Relaxed structures: Fm-3m NbC(100) on P4/mmm FePd(001)

4 cells of NbC(100) on 5 of FePd(001), with [01-1] along [120]; the film is strained by −4.6% and −4.6% in the plane and +1.3% along its normal. The learned potential PET-MAD placed the film on the substrate, for up to three pairs of terminations. DFT then relaxed up to 6 Å on each side of the interface, with the rest of the substrate held and the rest of the film rigid, and the same atoms of each slab alone.

The interface (24 C, 20 Fe, 24 Nb and 20 Pd atoms), relaxed in r2SCAN+rVV10:
88
Lattice="2.6999 5.3998 0 -5.3998 2.6999 0 0 0 40.32" pbc="T T F"
Pd -1.35 1.35 6.811
Pd -4.05 4.05 6.811
Pd -1.35 4.05 6.811
Pd 1.35 4.05 6.811
Pd -1.35 6.75 6.811
Fe 0 0 8.672
Fe -2.7 2.7 8.672
Fe 0 2.7 8.672
Fe -2.7 5.4 8.672
Fe 0 5.4 8.672
Pd -1.35 1.35 10.533
Pd -4.05 4.05 10.533
Pd -1.35 4.05 10.533
Pd 1.35 4.05 10.533
Pd -1.35 6.75 10.533
Fe 0 0 12.394
Fe -2.7 2.7 12.394
Fe 0 2.7 12.394
Fe -2.7 5.4 12.394
Fe 0 5.4 12.394
Pd -1.35 1.35 14.254
Pd -4.05 4.05 14.254
Pd -1.35 4.05 14.254
Pd 1.35 4.05 14.254
Pd -1.35 6.75 14.254
Fe -0.032 0.019 16.117
Fe -2.68 2.731 16.117
Fe -0.001 2.7 16.104
Fe -2.719 5.368 16.117
Fe 0.031 5.38 16.117
Pd -1.35 6.75 17.872
Pd -1.341 1.374 17.998
Pd -1.326 4.041 17.999
Pd 1.341 4.026 17.998
Pd -4.073 4.059 17.996
Fe -2.901 2.796 19.829
Fe -2.501 5.304 19.829
Fe 0.095 5.6 19.829
Fe -2.797 7.9 19.829
Fe 0.003 2.698 19.945
C -1.35 6.75 21.017
C -2.7 4.05 21.578
C 1.35 5.4 21.577
C 0 2.7 22
Nb -2.023 1.976 22.117
Nb -4.676 3.376 22.117
Nb -0.723 4.723 22.116
Nb -3.376 6.123 22.117
C -2.025 2.026 24.287
Nb 0 2.7 24.305
C -4.726 3.375 24.287
C -0.673 4.724 24.287
C -3.375 6.073 24.287
Nb -2.7 4.05 24.36
Nb 1.35 5.4 24.36
Nb -1.35 6.75 24.379
Nb -2.02 2.023 26.541
Nb -4.723 3.379 26.541
Nb -0.677 4.72 26.541
Nb -3.38 6.076 26.541
C 0 2.7 26.598
C -2.7 4.05 26.577
C 1.35 5.399 26.577
C -1.35 6.749 26.587
C -2.025 2.024 28.849
Nb 0 2.7 28.848
C -4.725 3.374 28.849
Nb -2.7 4.05 28.848
C -0.675 4.724 28.849
Nb 1.35 5.4 28.848
C -3.375 6.074 28.849
Nb -1.35 6.749 28.848
Nb -2.028 2.025 31.07
C -0.003 2.699 31.139
Nb -4.728 3.375 31.07
C -2.703 4.049 31.139
Nb -0.678 4.725 31.07
C 1.347 5.399 31.139
Nb -3.377 6.075 31.07
C -1.353 6.749 31.139
Nb -0.001 2.7 33.252
Nb -2.701 4.05 33.252
Nb 1.349 5.4 33.252
Nb -1.351 6.75 33.252
C -2.025 2.025 33.518
C -4.725 3.375 33.518
C -0.675 4.724 33.518
C -3.375 6.074 33.518

The strained slab of Fm-3m NbC(100) alone (24 C and 24 Nb atoms), relaxed in r2SCAN+rVV10:
48
Lattice="2.6999 5.3998 0 -5.3998 2.6999 0 0 0 25.6" pbc="T T F"
C 0.002 2.697 7.013
C -2.698 4.047 7.013
C 1.352 5.397 7.013
C -1.348 6.747 7.013
Nb -2.023 2.022 7.25
Nb -4.723 3.372 7.25
Nb -0.673 4.722 7.25
Nb -3.373 6.072 7.25
C -2.023 2.022 9.353
Nb 0.002 2.697 9.444
C -4.723 3.372 9.353
Nb -2.698 4.047 9.444
C -0.673 4.722 9.353
Nb 1.352 5.397 9.444
C -3.372 6.072 9.353
Nb -1.348 6.747 9.444
Nb -2.023 2.022 11.622
Nb -4.723 3.372 11.622
Nb -0.673 4.722 11.622
Nb -3.373 6.072 11.622
C 0.002 2.697 11.697
C -2.698 4.047 11.697
C 1.352 5.397 11.697
C -1.348 6.747 11.697
C -2.023 2.022 13.944
Nb 0.002 2.697 13.943
C -4.723 3.372 13.944
Nb -2.697 4.047 13.943
C -0.673 4.721 13.944
Nb 1.352 5.397 13.943
C -3.373 6.071 13.944
Nb -1.347 6.747 13.943
Nb -2.026 2.023 16.165
C -0.001 2.697 16.235
Nb -4.725 3.373 16.165
C -2.701 4.046 16.235
Nb -0.676 4.723 16.165
C 1.349 5.396 16.235
Nb -3.375 6.073 16.165
C -1.351 6.746 16.235
Nb 0.001 2.697 18.347
Nb -2.699 4.047 18.347
Nb 1.351 5.397 18.347
Nb -1.349 6.747 18.347
C -2.023 2.022 18.614
C -4.723 3.372 18.614
C -0.673 4.722 18.614
C -3.373 6.072 18.614
